Relaxed structures from a DFT study of gaseous NiMe; name: methylnickel

They can include metastable forms and fragments. An ion may have rearranged or come apart. Learned potentials proposed many of the starting structures.

The neutral form of NiMe (1 C, 3 H and 1 Ni atoms, doublet), relaxed in ωB97X-D3(BJ):
5
pbc="F F F"
Ni -0.702 0.457 -1.535
C 0.065 -0.041 0.14
H 0.146 -1.13 0.199
H 1.06 0.399 0.239
H -0.569 0.315 0.957

The cation of NiMe (1 C, 3 H and 1 Ni atoms, charge +1, triplet), relaxed in ωB97X-D3(BJ):
5
pbc="F F F"
Ni -0.682 0.421 -1.518
C 0.081 -0.05 0.184
H 0.151 -1.14 0.18
H 1.057 0.439 0.212
H -0.607 0.33 0.941

The anion of NiMe (1 C, 3 H and 1 Ni atoms, charge -1, triplet), relaxed in ωB97X-D3(BJ):
5
pbc="F F F"
Ni -0.735 0.455 -1.614
C 0.064 -0.039 0.14
H 0.177 -1.13 0.234
H 1.06 0.411 0.265
H -0.566 0.304 0.975
